Relaxed crystal structures

LiZn2InSe4 (I-42m), relaxed in r2SCAN:
{"group": "I-42m", "cell": {"a": 5.778, "c": 11.641}, "sites": [["Li", "2a", 0, 0, 0], ["In", "2b", 0, 0, 0.5], ["Zn", "4d", 0, 0.5, 0.25], ["Se", "8i", 0.2432, 0.2432, 0.1312]]}

NaZn2InSe4 (I-42m), relaxed in r2SCAN:
{"group": "I-42m", "cell": {"a": 5.963, "c": 11.803}, "sites": [["Na", "2a", 0, 0, 0], ["In", "2b", 0, 0, 0.5], ["Zn", "4d", 0, 0.5, 0.25], ["Se", "8i", 0.2607, 0.2607, 0.1387]]}

NaZn2InSe4 (R-3m), relaxed in r2SCAN:
{"group": "R-3m", "cell": {"a": 3.999, "c": 40.832}, "sites": [["In", "3a", 0, 0, 0], ["Na", "3b", 0, 0, 0.5], ["Zn", "6c", 0, 0, 0.2373], ["Se", "6c", 0, 0, 0.2971], ["Se", "6c", 0, 0, 0.1185]]}

NaZn2InSe4 (I-4), relaxed in r2SCAN:
{"group": "I-4", "cell": {"a": 5.962, "c": 11.765}, "sites": [["Na", "2a", 0, 0, 0], ["Zn", "2b", 0, 0, 0.5], ["Zn", "2c", 0, 0.5, 0.25], ["In", "2d", 0, 0.5, 0.75], ["Se", "8g", 0.2608, 0.2804, 0.129]]}

LiZn2InSe4 (I-4), relaxed in r2SCAN:
{"group": "I-4", "cell": {"a": 5.799, "c": 11.552}, "sites": [["Li", "2a", 0, 0, 0], ["Zn", "2b", 0, 0, 0.5], ["Zn", "2c", 0, 0.5, 0.25], ["In", "2d", 0, 0.5, 0.75], ["Se", "8g", 0.2436, 0.2645, 0.1213]]}

LiZn2InSe4 (P-42m), relaxed in r2SCAN:
{"group": "P-42m", "cell": {"a": 5.772, "c": 5.812}, "sites": [["Li", "1a", 0, 0, 0], ["In", "1d", 0.5, 0.5, 0], ["Zn", "2f", 0.5, 0, 0.5], ["Se", "4n", 0.2416, 0.2416, 0.2616]]}

LiZn2InSe4 (Pc), relaxed in r2SCAN:
{"group": "Pn", "cell": {"a": 8.194, "b": 7.091, "c": 6.715, "beta": 89.99}, "sites": [["Li", "2a", 0.25, 0.3366, 0], ["Zn", "2a", 0.7509, 0.3261, -0.0002], ["Zn", "2a", -0.0005, 0.8338, -0.0006], ["In", "2a", 0.502, 0.8364, -0.0007], ["Se", "2a", 0.2604, 0.3446, 0.3778], ["Se", "2a", 0.7411, 0.3299, 0.3661], ["Se", "2a", 0.0037, 0.8206, 0.3661], ["Se", "2a", 0.4975, 0.8371, 0.3875]]}

LiZn2InSe4 (Pmn21), relaxed in r2SCAN:
{"group": "Pmn2_1", "cell": {"a": 8.171, "b": 7.109, "c": 6.718}, "sites": [["Zn", "4b", 0.2505, 0.3374, 0], ["Li", "2a", 0, 0.8354, 0.0014], ["In", "2a", 0, 0.1715, 0.5004], ["Se", "4b", 0.2575, 0.3417, 0.3666], ["Se", "2a", 0, 0.8237, 0.3785], ["Se", "2a", 0, 0.175, 0.8883]]}
